Relaxed structures: Al0.4375Ga0.5625As/In0.0625Al0.3125Ga0.625As on GaAs(001)

Each layer is strained to the substrate's lattice, and an alloy is one quasirandom cell.

A superlattice of the two layers (Al18As48Ga29In), relaxed in r2SCAN:
96
Lattice="7.9917 0 0 0 7.9917 0 0 0 34.1333" pbc="T T T"
Ga 4 3.997 0.686
Al 7.99 3.998 0.681
Ga 3.999 7.99 0.689
Al 7.99 7.99 0.689
As 1.997 0.003 2.105
As 5.995 0 2.108
As 1.997 3.994 2.1
As 5.996 3.996 2.103
Al 2.001 2.001 3.522
Ga 5.99 2 3.526
Ga 2.001 5.992 3.52
Ga 5.991 5.992 3.524
As 0.002 1.995 4.939
As 3.994 1.999 4.942
As 0 5.996 4.939
As 3.996 5.993 4.941
Al 0 0 6.358
Ga 3.999 -0.001 6.359
Ga 3.998 3.997 6.358
Ga 7.991 3.997 6.354
As 1.997 0.001 7.777
As 5.996 0.002 7.778
As 2 3.995 7.777
As 5.993 3.993 7.778
Al 2 1.998 9.194
Al 5.992 1.997 9.2
Al 1.998 5.994 9.189
Ga 5.99 5.992 9.193
As 0.001 2 10.611
As 3.995 2 10.615
As 0.002 5.992 10.609
As 3.993 5.992 10.614
Al 0 3.998 12.028
Ga 3.998 3.998 12.04
Al 0 7.99 12.022
Ga 3.998 7.99 12.036
As 1.991 0.001 13.446
As 6.001 0 13.446
As 1.994 3.995 13.453
As 5.999 3.995 13.453
Al 1.996 1.995 14.867
Ga 5.994 1.995 14.871
Ga 1.996 5.996 14.867
Ga 5.994 5.996 14.868
As 0.002 1.992 16.293
As 3.994 1.986 16.276
As 3.996 6.004 16.277
As 7.99 6 16.294
Al 0.001 0.001 17.721
Ga 3.999 0 17.713
Ga 3.997 3.995 17.667
Ga 7.991 3.996 17.706
As 2.001 0 19.141
As 2.021 3.996 19.101
As 5.97 3.997 19.101
As 5.992 7.99 19.14
Al 2.019 2.016 20.535
Ga 5.967 2.016 20.54
Al 2.019 5.976 20.535
Ga 5.967 5.975 20.541
As 0.001 2.095 21.902
As 0.002 5.897 21.903
As 3.991 1.996 22.001
As 3.991 5.996 22.001
In 0 0 23.423
Al 4.001 0 23.436
Ga 3.998 3.996 23.43
Al 7.987 3.996 23.416
As 2.094 0 24.943
As 5.903 0 24.945
As 1.993 3.996 24.85
As 5.996 3.996 24.854
Ga 2.014 2.021 26.312
Ga 5.978 2.02 26.313
Ga 2.014 5.971 26.312
Ga 5.978 5.971 26.313
As 0 2 27.713
As 3.997 2.02 27.748
As 0 5.991 27.713
As 3.997 5.971 27.748
Al 0.002 0 29.131
Ga 3.997 0 29.14
Ga 0 3.996 29.136
Ga 3.996 3.996 29.179
As 1.995 0 30.557
As 5.998 0 30.555
As 1.988 3.996 30.576
As 6.003 3.996 30.574
Al 1.993 1.993 31.979
Ga 5.995 1.994 31.986
Al 1.993 5.999 31.979
Ga 5.994 5.998 31.984
As 0.003 1.994 33.407
As 3.992 1.997 33.399
As 0.001 5.998 33.404
As 3.993 5.994 33.397
